Relaxed structures from a DFT study of these cases:
- a 2-atom Sb cluster on TiN(111), with a full layer of NH in the places of the next N
- a single Sb adatom on TiN(111), with a full layer of NH in the places of the next N
- a 3-atom Sb cluster on TiN(111), with a full layer of NH in the places of the next N
- a 4-atom Sb cluster on TiN(111), with a full layer of NH in the places of the next N
- a 5-atom Sb cluster on TiN(111), with a full layer of NH in the places of the next N
- a 6-atom Sb cluster on TiN(111), with a full layer of NH in the places of the next N

They can include metastable forms and reference structures, such as a clean host or a free molecule. Learned potentials proposed many of the starting structures, and made any amorphous part.

A slab (H12N48O12Sb6Ti48, net moment 0.4 μB), relaxed in r2SCAN+rVV10 with the first 48 atoms held:
126
Lattice="10.3475 0 0 -5.1737 8.9612 0 0 0 28.9" pbc="T T F"
O 1.725 0 2
O 6.898 0 2
O -0.862 1.494 2
O 4.311 1.494 2
O 1.725 2.987 2
O 6.898 2.987 2
O -0.862 4.481 2
O 4.311 4.481 2
O -3.449 5.974 2
O 1.725 5.974 2
O -0.862 7.468 2
O 4.311 7.468 2
Ti 3.449 0 2.95
Ti 8.623 0 2.95
Ti 0.862 1.494 2.95
Ti 6.036 1.494 2.95
Ti -1.725 2.987 2.95
Ti 3.449 2.987 2.95
Ti 0.862 4.481 2.95
Ti 6.036 4.481 2.95
Ti -1.725 5.974 2.95
Ti 3.449 5.974 2.95
Ti -4.312 7.468 2.95
Ti 0.862 7.468 2.95
N 0 0 4.17
N 5.174 0 4.17
N 2.587 1.494 4.17
N 7.761 1.494 4.17
N 0 2.987 4.17
N 5.174 2.987 4.17
N -2.587 4.481 4.17
N 2.587 4.481 4.17
N 0 5.974 4.17
N 5.174 5.974 4.17
N -2.587 7.468 4.17
N 2.587 7.468 4.17
Ti 1.725 0 5.389
Ti 6.898 0 5.389
Ti -0.862 1.494 5.389
Ti 4.311 1.494 5.389
Ti 1.725 2.987 5.389
Ti 6.898 2.987 5.389
Ti -0.862 4.481 5.389
Ti 4.311 4.481 5.389
Ti -3.449 5.974 5.389
Ti 1.725 5.974 5.389
Ti -0.862 7.468 5.389
Ti 4.311 7.468 5.389
N 3.448 0 6.605
N 8.623 0.001 6.604
N 0.862 1.494 6.605
N 6.037 1.494 6.604
N -1.724 2.988 6.605
N 3.45 2.987 6.605
N 0.862 4.48 6.605
N 6.037 4.481 6.605
N -1.725 5.974 6.605
N 3.45 5.974 6.605
N -4.312 7.468 6.605
N 0.862 7.467 6.604
Ti 0 0.002 7.82
Ti 5.173 0 7.817
Ti 2.586 1.495 7.821
Ti 7.762 1.496 7.82
Ti 0 2.987 7.824
Ti 5.175 2.989 7.82
Ti -2.587 4.481 7.824
Ti 2.587 4.479 7.82
Ti -0.001 5.972 7.82
Ti 5.175 5.974 7.821
Ti -2.588 7.468 7.82
Ti 2.587 7.468 7.817
N 1.724 0.001 9.046
N 6.899 0.001 9.041
N -0.861 1.494 9.047
N 4.311 1.495 9.042
N 1.725 2.987 9.048
N 6.898 2.989 9.047
N -0.862 4.481 9.048
N 4.312 4.48 9.046
N -3.45 5.974 9.048
N 1.724 5.973 9.042
N -0.863 7.467 9.042
N 4.313 7.468 9.042
Ti 3.45 0 10.276
Ti 8.624 0.002 10.277
Ti 0.864 1.493 10.286
Ti 6.037 1.495 10.277
Ti -1.723 2.99 10.282
Ti 3.449 2.987 10.284
Ti 0.864 4.481 10.282
Ti 6.035 4.482 10.287
Ti -1.725 5.976 10.282
Ti 3.449 5.975 10.275
Ti -4.312 7.468 10.284
Ti 0.863 7.47 10.277
N 5.175 0 11.327
N 10.347 -0.001 11.346
N 2.591 1.492 11.348
N 7.76 1.493 11.343
N 0 2.988 11.349
N 5.173 2.986 11.346
N -2.587 4.481 11.349
N 2.587 4.483 11.343
N 0.002 5.977 11.344
N 5.17 5.976 11.348
N -2.586 7.469 11.343
N 2.586 7.469 11.327
H 5.161 0.005 12.346
H 2.597 7.459 12.346
H 2.614 1.474 12.364
H 7.757 1.488 12.361
H 0.008 2.985 12.364
H 5.168 2.962 12.363
H 2.596 4.504 12.36
H 7.754 4.487 12.364
H 0.006 5.985 12.361
H 5.143 5.988 12.364
H -2.572 7.487 12.36
H 5.155 8.943 12.363
Sb 5.869 1.192 14.868
Sb 1.843 6.201 14.862
Sb -0.73 7.687 14.861
Sb 3.268 8.667 14.868
Sb 2.542 7.436 17.32
Sb -0.01 8.91 17.32

A slab (H12N48O12Sb6Ti48, net moment 0.5 μB), relaxed in r2SCAN+rVV10 with the first 48 atoms held:
126
Lattice="10.3475 0 0 -5.1737 8.9612 0 0 0 28.9" pbc="T T F"
O 1.725 0 2
O 6.898 0 2
O -0.862 1.494 2
O 4.311 1.494 2
O 1.725 2.987 2
O 6.898 2.987 2
O -0.862 4.481 2
O 4.311 4.481 2
O -3.449 5.974 2
O 1.725 5.974 2
O -0.862 7.468 2
O 4.311 7.468 2
Ti 3.449 0 2.95
Ti 8.623 0 2.95
Ti 0.862 1.494 2.95
Ti 6.036 1.494 2.95
Ti -1.725 2.987 2.95
Ti 3.449 2.987 2.95
Ti 0.862 4.481 2.95
Ti 6.036 4.481 2.95
Ti -1.725 5.974 2.95
Ti 3.449 5.974 2.95
Ti -4.312 7.468 2.95
Ti 0.862 7.468 2.95
N 0 0 4.17
N 5.174 0 4.17
N 2.587 1.494 4.17
N 7.761 1.494 4.17
N 0 2.987 4.17
N 5.174 2.987 4.17
N -2.587 4.481 4.17
N 2.587 4.481 4.17
N 0 5.974 4.17
N 5.174 5.974 4.17
N -2.587 7.468 4.17
N 2.587 7.468 4.17
Ti 1.725 0 5.389
Ti 6.898 0 5.389
Ti -0.862 1.494 5.389
Ti 4.311 1.494 5.389
Ti 1.725 2.987 5.389
Ti 6.898 2.987 5.389
Ti -0.862 4.481 5.389
Ti 4.311 4.481 5.389
Ti -3.449 5.974 5.389
Ti 1.725 5.974 5.389
Ti -0.862 7.468 5.389
Ti 4.311 7.468 5.389
N 3.448 -0.001 6.608
N 8.623 0.001 6.606
N 0.863 1.494 6.606
N 6.035 1.493 6.607
N -1.725 2.988 6.605
N 3.449 2.987 6.606
N 0.862 4.481 6.605
N 6.035 4.48 6.607
N -1.726 5.974 6.607
N 3.45 5.975 6.606
N -4.312 7.467 6.607
N 0.862 7.468 6.606
Ti 0.003 0.003 7.818
Ti 2.586 1.493 7.822
Ti 7.76 1.497 7.818
Ti -0.002 2.987 7.816
Ti 5.172 2.986 7.822
Ti 2.588 4.482 7.817
Ti 7.758 4.478 7.821
Ti -0.001 5.976 7.815
Ti 5.174 5.973 7.823
Ti -2.588 7.466 7.823
Ti 2.587 7.468 7.818
Ti 0 8.959 7.82
N 1.725 0 9.048
N -0.862 1.495 9.043
N 4.312 1.493 9.045
N 1.724 2.984 9.04
N 6.899 2.989 9.049
N -0.865 4.479 9.04
N 4.314 4.481 9.046
N 1.724 5.977 9.04
N 6.897 5.973 9.049
N -0.863 7.469 9.046
N 4.312 7.467 9.042
N 1.722 8.96 9.042
Ti 3.449 0.006 10.291
Ti 0.861 1.494 10.292
Ti 6.037 1.496 10.281
Ti 3.45 2.994 10.282
Ti 8.625 2.981 10.293
Ti 0.863 4.474 10.269
Ti 6.039 4.481 10.296
Ti -1.724 5.972 10.282
Ti 3.445 5.969 10.286
Ti 0.859 7.462 10.289
Ti 6.033 7.47 10.291
Ti 3.445 8.958 10.276
N 5.174 0.003 11.342
N 2.587 1.499 11.347
N 7.761 1.492 11.338
N 0.002 2.987 11.344
N 5.173 2.988 11.349
N 2.586 4.482 11.332
N -0.003 5.967 11.327
N -2.587 7.468 11.346
N 2.588 7.469 11.336
N 5.171 8.96 11.334
N -2.581 4.481 11.351
N 5.171 5.977 11.351
H 0 5.905 12.347
H 5.207 0.007 12.36
H 10.303 0.019 12.357
H 2.582 1.543 12.364
H 7.758 1.456 12.359
H 0.014 3.033 12.364
H 5.164 2.969 12.367
H -2.545 4.454 12.368
H 2.553 4.462 12.361
H 5.133 5.986 12.367
H -2.584 7.467 12.362
H 2.601 7.464 12.357
Sb 0.88 7.095 14.606
Sb 2.413 3.629 14.841
Sb 9.328 0.029 14.872
Sb -0.127 4.392 15.271
Sb 6.845 0.877 15.364
Sb 3.174 6.319 15.769

A slab (H12N48O12Sb6Ti48), relaxed in RPBE with the first 48 atoms held:
126
Lattice="10.3475 0 0 -5.1737 8.9612 0 0 0 28.9" pbc="T T F"
O 1.725 0 2
O 6.898 0 2
O -0.862 1.494 2
O 4.311 1.494 2
O 1.725 2.987 2
O 6.898 2.987 2
O -0.862 4.481 2
O 4.311 4.481 2
O -3.449 5.974 2
O 1.725 5.974 2
O -0.862 7.468 2
O 4.311 7.468 2
Ti 3.449 0 2.95
Ti 8.623 0 2.95
Ti 0.862 1.494 2.95
Ti 6.036 1.494 2.95
Ti -1.725 2.987 2.95
Ti 3.449 2.987 2.95
Ti 0.862 4.481 2.95
Ti 6.036 4.481 2.95
Ti -1.725 5.974 2.95
Ti 3.449 5.974 2.95
Ti -4.312 7.468 2.95
Ti 0.862 7.468 2.95
N 0 0 4.17
N 5.174 0 4.17
N 2.587 1.494 4.17
N 7.761 1.494 4.17
N 0 2.987 4.17
N 5.174 2.987 4.17
N -2.587 4.481 4.17
N 2.587 4.481 4.17
N 0 5.974 4.17
N 5.174 5.974 4.17
N -2.587 7.468 4.17
N 2.587 7.468 4.17
Ti 1.725 0 5.389
Ti 6.898 0 5.389
Ti -0.862 1.494 5.389
Ti 4.311 1.494 5.389
Ti 1.725 2.987 5.389
Ti 6.898 2.987 5.389
Ti -0.862 4.481 5.389
Ti 4.311 4.481 5.389
Ti -3.449 5.974 5.389
Ti 1.725 5.974 5.389
Ti -0.862 7.468 5.389
Ti 4.311 7.468 5.389
N 3.449 0 6.639
N 8.623 0 6.638
N 0.863 1.494 6.639
N 6.036 1.494 6.639
N -1.725 2.987 6.639
N 3.449 2.987 6.639
N 0.862 4.481 6.638
N 6.036 4.481 6.639
N -1.725 5.974 6.639
N 3.45 5.974 6.638
N -4.311 7.468 6.639
N 0.862 7.468 6.638
Ti 0 0.001 7.879
Ti 5.174 0 7.878
Ti 2.587 1.494 7.879
Ti 7.76 1.494 7.879
Ti 0.001 2.989 7.88
Ti 5.173 2.986 7.879
Ti -2.587 4.48 7.881
Ti 2.588 4.482 7.877
Ti 0 5.974 7.878
Ti 5.173 5.974 7.88
Ti -2.587 7.467 7.881
Ti 2.587 7.468 7.877
N 1.724 0 9.123
N 6.898 0.001 9.12
N -0.862 1.494 9.121
N 4.312 1.493 9.122
N 1.725 2.987 9.12
N 6.899 2.987 9.123
N -0.862 4.481 9.123
N 4.312 4.481 9.121
N -3.449 5.974 9.123
N 1.725 5.974 9.119
N -0.863 7.468 9.121
N 4.311 7.468 9.121
Ti 3.451 0.004 10.379
Ti 0.861 1.491 10.377
Ti 6.037 1.496 10.378
Ti -1.723 2.984 10.378
Ti 3.449 2.991 10.371
Ti 0.862 4.479 10.372
Ti 6.037 4.482 10.378
Ti -1.722 5.974 10.38
Ti 3.445 5.974 10.376
Ti -4.312 7.468 10.379
Ti 0.862 7.468 10.368
Ti 3.447 8.958 10.372
N 0 -0.001 11.466
N 5.174 0 11.467
N 2.587 1.495 11.467
N 7.761 1.492 11.468
N 0.001 2.985 11.468
N 5.173 2.989 11.467
N -2.587 4.481 11.469
N 2.586 4.482 11.466
N 0 5.975 11.465
N 5.174 5.975 11.468
N -2.586 7.468 11.469
N 2.586 7.468 11.465
H 10.328 0.008 12.488
H 2.582 1.511 12.488
H 7.774 1.479 12.489
H 0.012 2.984 12.489
H 5.162 2.986 12.488
H 2.58 4.476 12.488
H 7.764 4.473 12.489
H 0.031 5.987 12.485
H 5.156 5.977 12.489
H -2.588 7.474 12.489
H 2.572 7.465 12.486
H 0.016 8.95 12.487
Sb 1.109 7.159 15.75
Sb 9.545 0.217 15.784
Sb 2.766 3.714 15.828
Sb 7.062 0.954 16.565
Sb 0.299 4.414 16.676
Sb 3.545 6.452 16.751

A slab (H12N48O12Sb6Ti48), relaxed in PBEsol with the first 48 atoms held:
126
Lattice="10.3475 0 0 -5.1737 8.9612 0 0 0 28.9" pbc="T T F"
O 1.725 0 2
O 6.898 0 2
O -0.862 1.494 2
O 4.311 1.494 2
O 1.725 2.987 2
O 6.898 2.987 2
O -0.862 4.481 2
O 4.311 4.481 2
O -3.449 5.974 2
O 1.725 5.974 2
O -0.862 7.468 2
O 4.311 7.468 2
Ti 3.449 0 2.95
Ti 8.623 0 2.95
Ti 0.862 1.494 2.95
Ti 6.036 1.494 2.95
Ti -1.725 2.987 2.95
Ti 3.449 2.987 2.95
Ti 0.862 4.481 2.95
Ti 6.036 4.481 2.95
Ti -1.725 5.974 2.95
Ti 3.449 5.974 2.95
Ti -4.312 7.468 2.95
Ti 0.862 7.468 2.95
N 0 0 4.17
N 5.174 0 4.17
N 2.587 1.494 4.17
N 7.761 1.494 4.17
N 0 2.987 4.17
N 5.174 2.987 4.17
N -2.587 4.481 4.17
N 2.587 4.481 4.17
N 0 5.974 4.17
N 5.174 5.974 4.17
N -2.587 7.468 4.17
N 2.587 7.468 4.17
Ti 1.725 0 5.389
Ti 6.898 0 5.389
Ti -0.862 1.494 5.389
Ti 4.311 1.494 5.389
Ti 1.725 2.987 5.389
Ti 6.898 2.987 5.389
Ti -0.862 4.481 5.389
Ti 4.311 4.481 5.389
Ti -3.449 5.974 5.389
Ti 1.725 5.974 5.389
Ti -0.862 7.468 5.389
Ti 4.311 7.468 5.389
N 3.448 0 6.593
N 8.623 0.001 6.592
N 0.863 1.494 6.592
N 6.035 1.494 6.592
N -1.725 2.988 6.591
N 3.449 2.987 6.592
N 0.862 4.481 6.591
N 6.035 4.48 6.593
N -1.726 5.974 6.593
N 3.45 5.974 6.592
N -4.312 7.467 6.593
N 0.862 7.468 6.592
Ti 0.003 0.002 7.796
Ti 2.586 1.493 7.8
Ti 7.761 1.497 7.797
Ti -0.002 2.987 7.795
Ti 5.172 2.986 7.8
Ti 2.588 4.482 7.795
Ti 7.758 4.479 7.8
Ti -0.001 5.976 7.794
Ti 5.174 5.973 7.801
Ti -2.588 7.467 7.802
Ti 2.587 7.468 7.796
Ti 0 8.96 7.798
N 1.725 0.001 9.016
N -0.862 1.494 9.011
N 4.312 1.493 9.013
N 1.724 2.984 9.008
N 6.899 2.988 9.016
N -0.865 4.478 9.008
N 4.314 4.482 9.013
N -3.45 5.975 9.017
N 1.724 5.976 9.007
N -0.863 7.469 9.014
N 4.311 7.467 9.009
N 1.723 8.96 9.009
Ti 3.45 0.007 10.245
Ti 0.86 1.494 10.247
Ti 6.038 1.496 10.234
Ti 3.45 2.994 10.233
Ti 8.625 2.98 10.246
Ti 0.864 4.475 10.224
Ti 6.039 4.481 10.248
Ti -1.723 5.973 10.236
Ti 3.444 5.969 10.239
Ti 0.86 7.462 10.242
Ti 6.033 7.471 10.244
Ti 3.444 8.958 10.231
N 5.174 0.003 11.3
N 2.588 1.5 11.303
N 7.76 1.492 11.297
N 0.002 2.987 11.303
N 5.173 2.988 11.304
N -2.582 4.481 11.306
N 2.586 4.481 11.291
N -0.003 5.968 11.287
N 5.171 5.977 11.305
N -2.587 7.469 11.301
N 2.587 7.468 11.295
N 5.171 8.96 11.295
H 5.214 0.002 12.327
H 10.294 0.018 12.328
H 7.758 1.448 12.328
H 2.582 1.55 12.329
H 0.018 3.037 12.332
H 5.163 2.969 12.329
H -2.545 4.454 12.331
H 2.552 4.461 12.33
H 0.007 5.907 12.317
H 5.131 5.987 12.33
H -2.584 7.467 12.325
H 2.599 7.465 12.326
Sb 0.908 7.073 14.538
Sb 9.318 0.023 14.821
Sb 2.448 3.643 14.792
Sb 6.836 0.848 15.339
Sb -0.087 4.375 15.257
Sb 3.181 6.325 15.754

A slab (H12N48O12Sb6Ti48), relaxed in RPBE with the first 48 atoms held:
126
Lattice="10.3475 0 0 -5.1737 8.9612 0 0 0 28.9" pbc="T T F"
O 1.725 0 2
O 6.898 0 2
O -0.862 1.494 2
O 4.311 1.494 2
O 1.725 2.987 2
O 6.898 2.987 2
O -0.862 4.481 2
O 4.311 4.481 2
O -3.449 5.974 2
O 1.725 5.974 2
O -0.862 7.468 2
O 4.311 7.468 2
Ti 3.449 0 2.95
Ti 8.623 0 2.95
Ti 0.862 1.494 2.95
Ti 6.036 1.494 2.95
Ti -1.725 2.987 2.95
Ti 3.449 2.987 2.95
Ti 0.862 4.481 2.95
Ti 6.036 4.481 2.95
Ti -1.725 5.974 2.95
Ti 3.449 5.974 2.95
Ti -4.312 7.468 2.95
Ti 0.862 7.468 2.95
N 0 0 4.17
N 5.174 0 4.17
N 2.587 1.494 4.17
N 7.761 1.494 4.17
N 0 2.987 4.17
N 5.174 2.987 4.17
N -2.587 4.481 4.17
N 2.587 4.481 4.17
N 0 5.974 4.17
N 5.174 5.974 4.17
N -2.587 7.468 4.17
N 2.587 7.468 4.17
Ti 1.725 0 5.389
Ti 6.898 0 5.389
Ti -0.862 1.494 5.389
Ti 4.311 1.494 5.389
Ti 1.725 2.987 5.389
Ti 6.898 2.987 5.389
Ti -0.862 4.481 5.389
Ti 4.311 4.481 5.389
Ti -3.449 5.974 5.389
Ti 1.725 5.974 5.389
Ti -0.862 7.468 5.389
Ti 4.311 7.468 5.389
N 3.45 0.001 6.639
N 8.623 0.001 6.639
N 0.862 1.494 6.639
N 6.036 1.494 6.639
N -1.724 2.987 6.639
N 3.449 2.988 6.639
N 0.862 4.481 6.639
N 6.036 4.481 6.638
N -1.724 5.975 6.639
N 3.449 5.975 6.639
N -4.311 7.469 6.639
N 0.862 7.468 6.639
Ti 0 0.001 7.88
Ti 5.174 0.001 7.88
Ti 2.587 1.494 7.88
Ti 7.761 1.494 7.88
Ti 0 2.987 7.881
Ti 5.174 2.988 7.878
Ti -2.587 4.481 7.878
Ti 2.587 4.482 7.88
Ti 0 5.975 7.88
Ti 5.174 5.975 7.878
Ti -2.586 7.469 7.879
Ti 2.587 7.468 7.881
N 1.725 0.002 9.121
N 6.898 0.002 9.122
N -0.862 1.495 9.123
N 4.312 1.494 9.121
N 1.725 2.988 9.121
N 6.899 2.988 9.12
N -0.862 4.481 9.121
N 4.312 4.482 9.12
N -3.449 5.975 9.117
N 1.725 5.976 9.123
N -0.862 7.469 9.121
N 4.311 7.47 9.12
Ti 8.623 0.004 10.376
Ti 0.864 1.495 10.375
Ti 6.035 1.496 10.374
Ti -1.724 2.99 10.375
Ti 3.452 2.987 10.372
Ti 0.864 4.483 10.375
Ti 6.035 4.481 10.37
Ti -1.726 5.975 10.37
Ti 3.451 5.977 10.374
Ti -4.311 7.468 10.369
Ti 0.862 7.469 10.376
Ti -1.726 8.96 10.377
N 0.001 0.001 11.468
N 5.173 0.001 11.469
N 2.587 1.495 11.469
N 7.76 1.496 11.47
N 0.002 2.989 11.469
N 5.174 2.989 11.468
N -2.587 4.484 11.466
N 2.587 4.483 11.464
N -0.001 5.975 11.469
N 5.175 5.977 11.465
N -2.588 7.467 11.468
N 2.587 7.47 11.469
H 5.171 0.011 12.49
H 2.595 1.498 12.489
H 7.745 1.501 12.491
H 0.01 2.989 12.489
H 5.176 2.994 12.489
H -2.594 4.499 12.486
H 2.6 4.472 12.485
H -0.017 5.975 12.49
H 5.193 5.979 12.486
H -2.6 7.451 12.489
H 2.585 7.476 12.489
H -5.164 8.947 12.489
Sb 6.432 2.279 16.044
Sb 3.907 3.686 16.096
Sb -2.457 4.884 16.097
Sb 5.361 6.294 16.126
Sb 5.182 2.922 18.562
Sb 6.622 5.531 18.608

A slab (H12N48O12Sb6Ti48), relaxed in PBEsol with the first 48 atoms held:
126
Lattice="10.3475 0 0 -5.1737 8.9612 0 0 0 28.9" pbc="T T F"
O 1.725 0 2
O 6.898 0 2
O -0.862 1.494 2
O 4.311 1.494 2
O 1.725 2.987 2
O 6.898 2.987 2
O -0.862 4.481 2
O 4.311 4.481 2
O -3.449 5.974 2
O 1.725 5.974 2
O -0.862 7.468 2
O 4.311 7.468 2
Ti 3.449 0 2.95
Ti 8.623 0 2.95
Ti 0.862 1.494 2.95
Ti 6.036 1.494 2.95
Ti -1.725 2.987 2.95
Ti 3.449 2.987 2.95
Ti 0.862 4.481 2.95
Ti 6.036 4.481 2.95
Ti -1.725 5.974 2.95
Ti 3.449 5.974 2.95
Ti -4.312 7.468 2.95
Ti 0.862 7.468 2.95
N 0 0 4.17
N 5.174 0 4.17
N 2.587 1.494 4.17
N 7.761 1.494 4.17
N 0 2.987 4.17
N 5.174 2.987 4.17
N -2.587 4.481 4.17
N 2.587 4.481 4.17
N 0 5.974 4.17
N 5.174 5.974 4.17
N -2.587 7.468 4.17
N 2.587 7.468 4.17
Ti 1.725 0 5.389
Ti 6.898 0 5.389
Ti -0.862 1.494 5.389
Ti 4.311 1.494 5.389
Ti 1.725 2.987 5.389
Ti 6.898 2.987 5.389
Ti -0.862 4.481 5.389
Ti 4.311 4.481 5.389
Ti -3.449 5.974 5.389
Ti 1.725 5.974 5.389
Ti -0.862 7.468 5.389
Ti 4.311 7.468 5.389
N 3.45 0.001 6.591
N 8.623 0 6.592
N 0.862 1.494 6.592
N 6.037 1.493 6.591
N -1.724 2.986 6.591
N 3.448 2.987 6.591
N 0.862 4.48 6.592
N 6.036 4.481 6.59
N -1.724 5.974 6.591
N 3.448 5.974 6.592
N -4.312 7.469 6.591
N 0.862 7.468 6.592
Ti -0.001 0 7.8
Ti 5.174 0 7.799
Ti 2.587 1.494 7.799
Ti 7.761 1.492 7.8
Ti 0 2.986 7.801
Ti 5.173 2.987 7.795
Ti -2.586 4.48 7.796
Ti 2.586 4.481 7.8
Ti 0.001 5.974 7.8
Ti 5.173 5.975 7.796
Ti -2.586 7.469 7.796
Ti 2.586 7.467 7.801
N 1.725 0.001 9.012
N 6.899 0 9.015
N -0.863 1.494 9.016
N 4.311 1.493 9.012
N 1.724 2.988 9.015
N 6.899 2.986 9.009
N -0.861 4.48 9.013
N 4.31 4.48 9.009
N -3.449 5.974 9.006
N 1.725 5.974 9.016
N -0.862 7.469 9.012
N 4.31 7.469 9.013
Ti 8.625 0.004 10.242
Ti 0.863 1.494 10.238
Ti 6.034 1.494 10.234
Ti -1.725 2.99 10.236
Ti 3.451 2.986 10.234
Ti 0.864 4.484 10.242
Ti 6.034 4.478 10.224
Ti -1.726 5.975 10.228
Ti 3.452 5.975 10.236
Ti -4.31 7.466 10.228
Ti 0.862 7.468 10.237
Ti -1.727 8.957 10.237
N 0.002 -0.001 11.302
N 5.173 0 11.302
N 2.587 1.493 11.302
N 7.759 1.496 11.303
N 0 2.989 11.304
N 5.174 2.987 11.294
N 2.59 4.481 11.303
N 7.758 4.482 11.294
N -0.002 5.976 11.302
N 5.176 5.972 11.294
N -2.588 7.466 11.296
N 2.588 7.468 11.304
H 5.166 0.01 12.326
H 2.599 1.492 12.326
H 7.728 1.521 12.329
H -0.007 2.988 12.328
H 5.195 3.023 12.324
H 2.627 4.465 12.329
H 7.717 4.504 12.324
H 5.216 5.948 12.324
H -0.048 5.989 12.328
H -2.609 7.43 12.326
H 2.591 7.463 12.328
H -5.138 8.927 12.328
Sb 6.935 3.186 14.793
Sb 4.469 4.597 14.794
Sb -1.946 5.752 14.794
Sb 5.934 7.162 14.796
Sb 5.708 3.9 17.249
Sb -3.186 6.444 17.249
